Relaxed crystal structures

CsCdAuS2 (Cmme), relaxed in HSEsol:
{"group": "Cmme", "cell": {"a": 6.589, "b": 13.913, "c": 6.055}, "sites": [["Cs", "4g", 0, 0.25, 0.2671], ["Cd", "4a", 0.25, 0, 0], ["Au", "4d", 0, 0, 0.5], ["S", "8m", 0, 0.1076, 0.7889]]}

Li3AuS2 (Ibam), relaxed in HSEsol:
{"group": "Ibam", "cell": {"a": 5.723, "b": 11.19, "c": 6.233}, "sites": [["Au", "4c", 0, 0, 0], ["Li", "4b", 0.5, 0, 0.25], ["Li", "8g", 0, 0.228, 0.25], ["S", "8j", 0.2932, 0.1411, 0]]}

Cs2Au2SnS4 (Fddd), relaxed in HSEsol:
{"group": "Fddd", "origin": 1, "cell": {"a": 6.138, "b": 14.308, "c": 24.641}, "sites": [["Sn", "8a", 0, 0, 0], ["Cs", "16g", 0, 0, 0.1812], ["Au", "16g", 0, 0, 0.4371], ["S", "32h", 0.7909, 0.1006, 0.0586]]}

BaAu2SnS4 (C2221), relaxed in HSEsol:
{"group": "C222_1", "cell": {"a": 6.626, "b": 11.03, "c": 10.965}, "sites": [["Sn", "4a", 0.005, 0, 0], ["Ba", "4b", 0, 0.2777, 0.25], ["Au", "8c", 0.5061, 0.0936, 0.0957], ["S", "8c", 0.2164, 0.0122, 0.1789], ["S", "8c", 0.7902, 0.1763, 0.005]]}

BaAu2SnS5 (C2221), relaxed in r2SCAN:
{"group": "C222_1", "cell": {"a": 6.611, "b": 11.651, "c": 11.577}, "sites": [["Sn", "4a", -0.0005, 0, 0], ["Ba", "4b", 0, 0.2561, 0.25], ["Au", "8c", 0.5014, 0.077, 0.0874], ["S", "8c", 0.2141, 0.992, 0.1682], ["S", "8c", 0.7837, 0.1671, 0.0032], ["S", "4b", 0.5, 0.2133, 0.25]]}

BaAu2SiS4 (C2221), relaxed in HSEsol:
{"group": "C222_1", "cell": {"a": 6.296, "b": 10.898, "c": 10.966}, "sites": [["Si", "4a", 0.0253, 0, 0], ["Ba", "4b", 0, 0.2685, 0.25], ["Au", "8c", 0.5244, 0.0936, 0.0927], ["S", "8c", 0.2138, 0.0053, 0.1628], ["S", "8c", 0.8325, 0.1618, -0.0023]]}

AuBS2 (Ibam), relaxed in HSEsol:
{"group": "Ibam", "cell": {"a": 6.293, "b": 8.659, "c": 5.358}, "sites": [["Au", "4c", 0, 0, 0], ["B", "4b", 0.5, 0, 0.25], ["S", "8j", 0.338, 0.1106, 0]]}

Au2GaBS4 (I222), relaxed in r2SCAN:
{"group": "I222", "cell": {"a": 6.326, "b": 8.992, "c": 5.767}, "sites": [["B", "2b", 0.5, 0, 0], ["Ga", "2d", 0, 0.5, 0], ["Au", "4i", 0, 0, 0.2452], ["S", "8k", 0.3262, 0.1224, 0.2097]]}

KBeAuS2 (Cmme), relaxed in HSEsol:
{"group": "Cmme", "cell": {"a": 5.579, "b": 12.252, "c": 6.366}, "sites": [["K", "4g", 0, 0.25, 0.2285], ["Be", "4a", 0.25, 0, 0], ["Au", "4d", 0, 0, 0.5], ["S", "8m", 0, 0.092, 0.8192]]}

CsBeAuS2 (Cmme), relaxed in HSEsol:
{"group": "Cmme", "cell": {"a": 5.684, "b": 12.959, "c": 6.391}, "sites": [["Cs", "4g", 0, 0.25, 0.2515], ["Be", "4a", 0.25, 0, 0], ["Au", "4d", 0, 0, 0.5], ["S", "8m", 0, 0.0854, 0.8201]]}

CsBeAuS2 (Cmme), relaxed in r2SCAN:
{"group": "Cmme", "cell": {"a": 5.732, "b": 13.16, "c": 6.463}, "sites": [["Cs", "4g", 0, 0.25, 0.2571], ["Be", "4a", 0.25, 0, 0], ["Au", "4d", 0, 0, 0.5], ["S", "8m", 0, 0.0844, 0.8205]]}

CsBeAuS2 (Cccm), relaxed in HSEsol:
{"group": "Cccm", "cell": {"a": 6.409, "b": 12.921, "c": 5.686}, "sites": [["Cs", "4e", 0.25, 0.25, 0], ["Be", "4a", 0, 0, 0.25], ["Au", "4d", 0, 0.5, 0], ["S", "8l", 0.8199, 0.0852, 0]]}

RbBeAuS2 (Cccm), relaxed in HSEsol:
{"group": "Cccm", "cell": {"a": 6.369, "b": 12.48, "c": 5.626}, "sites": [["Rb", "4e", 0.25, 0.25, 0], ["Be", "4a", 0, 0, 0.25], ["Au", "4d", 0, 0.5, 0], ["S", "8l", 0.82, 0.09, 0]]}

RbBeAuS2 (Cccm), relaxed in r2SCAN:
{"group": "Cccm", "cell": {"a": 6.442, "b": 12.603, "c": 5.665}, "sites": [["Rb", "4e", 0.25, 0.25, 0], ["Be", "4a", 0, 0, 0.25], ["Au", "4d", 0, 0.5, 0], ["S", "8l", 0.8204, 0.0895, 0]]}

RbBeAuS2 (Cmme), relaxed in HSEsol:
{"group": "Cmme", "cell": {"a": 5.627, "b": 12.55, "c": 6.375}, "sites": [["Rb", "4g", 0, 0.25, 0.2398], ["Be", "4a", 0.25, 0, 0], ["Au", "4d", 0, 0, 0.5], ["S", "8m", 0, 0.0891, 0.8196]]}

RbBeAuS2 (Fmmm), relaxed in HSEsol:
{"group": "Fmmm", "cell": {"a": 13.633, "b": 12.831, "c": 5.336}, "sites": [["Rb", "8g", 0.1418, 0, 0], ["Be", "8f", 0.25, 0.25, 0.25], ["Au", "8h", 0, 0.3218, 0], ["S", "16o", 0.1674, 0.3415, 0]]}

CsBeAuS2 (Fmmm), relaxed in HSEsol:
{"group": "Fmmm", "cell": {"a": 13.678, "b": 13.118, "c": 5.479}, "sites": [["Cs", "8g", 0.1381, 0, 0], ["Be", "8f", 0.25, 0.25, 0.25], ["Au", "8h", 0, 0.3178, 0], ["S", "16o", 0.1671, 0.3363, 0]]}

CsBeAuS2 (Fmmm), relaxed in HSEsol:
{"group": "Fmmm", "cell": {"a": 26.495, "b": 12.986, "c": 5.606}, "sites": [["Cs", "8g", 0.0723, 0, 0], ["Cs", "8g", 0.3092, 0, 0], ["Be", "16l", 0.1277, 0.25, 0.25], ["Au", "8h", 0, 0.3211, 0], ["Au", "8e", 0.25, 0.25, 0], ["S", "16o", 0.0863, 0.3374, 0], ["S", "16o", 0.1724, 0.166, 0]]}

CsAuS (Pnma), relaxed in HSEsol:
{"group": "Pnma", "cell": {"a": 11.221, "b": 6.26, "c": 6.522}, "sites": [["Cs", "4c", 0.1611, 0.25, 0.4416], ["Au", "4a", 0, 0, 0], ["S", "4c", 0.4232, 0.25, 0.7225]]}
